Relaxed structures from a DFT study of N on O's site next to interstitial F in SiO2 (P3221)

They can include metastable forms, forms that only their symmetry keeps from distorting, and reference structures, such as a clean host or a free molecule. Many lattices were held, and may come from another functional. Learned potentials proposed many of the starting structures, and made any amorphous part.

A supercell with the defect (1 F, 1 N, 95 O and 48 Si atoms, charge +1, net moment 1 μB), relaxed in HSE06:
145
Lattice="-12.2981 4.2602 0 -2.4596 -12.7805 0 7.3788 4.2602 10.8321" pbc="T T T"
Si -6.09 -10.523 0.01
Si -8.509 -6.261 0.007
Si -3.62 -6.259 0.004
Si -10.99 -2 0.011
Si -8.485 2.181 0.05
Si -13.409 -6.073 0.168
O -4.594 -10.302 0.587
O -7.058 -6.011 0.649
O -2.153 -6.023 0.625
O -4.612 -1.79 0.644
O -12.037 2.541 0.587
O -11.916 -5.964 0.67
O -9.538 -1.753 0.655
O -7.055 2.403 0.724
O -9.587 1.748 1.131
O -2.139 -10.901 1.235
O -9.5 -6.788 1.175
O -4.609 -6.742 1.183
O -11.998 -2.515 1.163
O -7.077 -2.506 1.16
O -2.162 -2.539 1.171
O -4.569 1.79 1.236
Si -3.656 -10.736 1.821
Si -6.068 -6.509 1.824
Si -1.161 -6.528 1.793
Si -8.526 -2.253 1.81
Si -3.616 -2.27 1.818
Si -11.048 2.009 1.759
Si -10.927 -6.527 1.853
Si -6.026 1.976 1.892
O -11.534 -7.898 2.427
O -1.678 -7.939 2.393
O 0.708 -3.626 2.392
O -1.66 0.641 2.437
O -6.595 -7.888 2.466
O -9.046 -3.63 2.466
O -4.143 -3.629 2.498
O -6.504 0.592 2.556
O 1.34 -1.129 2.913
O -3.625 -9.604 2.961
O -10.876 -5.421 3.012
O -6.014 -5.394 2.99
O -1.11 -5.427 2.97
O -8.453 -1.123 2.959
O -3.531 -1.124 2.952
O -6.007 3.137 3.01
Si -7.523 -8.498 3.638
Si -2.625 -8.499 3.583
Si -0.183 -4.258 3.581
Si -9.965 -4.244 3.639
Si -5.094 -4.247 3.643
Si -2.6 0.015 3.598
Si -10.025 4.259 3.584
Si -7.528 -0.005 3.653
O -3.51 -7.308 4.196
O -1.117 -3.123 4.24
O 1.326 1.146 4.198
O -8.472 1.16 4.239
O -3.534 1.157 4.242
O -8.454 -7.353 4.285
O -10.935 -3.119 4.258
O -6.046 -3.115 4.283
O -1.712 -9.143 4.743
O 0.784 -4.861 4.723
O -1.652 -0.602 4.748
O -4.179 -4.857 4.829
O -9.027 -4.844 4.807
O -9.106 3.643 4.754
O -4.124 3.66 4.794
O -6.675 -0.638 4.867
Si -3.618 -6.25 5.404
Si -8.542 -6.239 5.449
Si 1.287 -6.234 5.392
Si -1.147 -1.989 5.387
Si -8.555 2.274 5.403
Si -3.623 2.261 5.418
Si 1.273 2.25 5.375
Si -6.134 -2.026 5.467
O 0.309 -1.779 6.034
O -9.551 -1.724 6.032
O -7.1 2.543 6.042
O 2.741 2.47 5.994
O -7.092 -6.008 6.123
O -2.187 -5.994 6.089
O -4.675 -1.775 6.108
O -2.178 2.49 6.085
O -4.623 -6.844 6.525
O -4.651 1.74 6.548
O 0.288 1.745 6.548
O 0.287 -6.716 6.563
O -7.124 -2.559 6.636
O -2.161 -2.456 6.555
O 2.761 -2.504 6.576
O -7.104 6.05 6.596
Si -6.058 -6.601 7.199
Si -1.162 -6.506 7.227
Si -8.607 -2.27 7.215
Si 1.299 -2.274 7.211
Si -3.597 -2.211 7.212
Si -6.103 2.003 7.189
Si -1.153 1.987 7.222
Si 3.71 1.989 7.19
O 3.091 -7.887 7.845
O -6.658 0.621 7.811
O 3.209 0.6 7.831
O -1.661 -7.901 7.857
O 0.781 -3.658 7.855
O -4.066 -3.615 7.886
O -1.661 0.605 7.877
O -4.139 4.829 7.867
O 3.698 3.116 8.349
O -5.865 -5.494 8.389
O -1.104 -5.398 8.402
O 3.8 -5.421 8.391
O 1.35 -1.161 8.378
O -3.55 -1.131 8.404
O -6.015 3.082 8.386
O -1.062 3.105 8.382
Si 2.177 -8.543 9.01
Si -4.851 -4.433 8.98
Si -0.148 -4.261 9.029
Si -7.568 0.007 8.982
Si -2.595 0.007 9.045
Si 2.294 -0.018 9.009
Si -5.086 4.225 9.031
Si -0.118 4.238 9.02
F -7.231 -3.466 9.455
O 1.278 -7.401 9.7
O 3.819 -3.156 9.706
O -1.077 -3.111 9.67
O -3.539 1.144 9.679
O 1.365 1.118 9.67
O -6.024 5.373 9.654
O -1.057 5.379 9.676
N -5.969 -3.227 9.811
O -6.541 -0.626 10.092
O 5.577 3.576 10.148
O -3.99 -4.904 10.223
O 0.777 -4.881 10.198
O -1.682 -0.624 10.214
O 3.247 -0.636 10.157
O -4.147 3.635 10.201
O 0.812 3.627 10.185
Si 1.312 2.238 10.83
Si 6.17 2.232 10.809
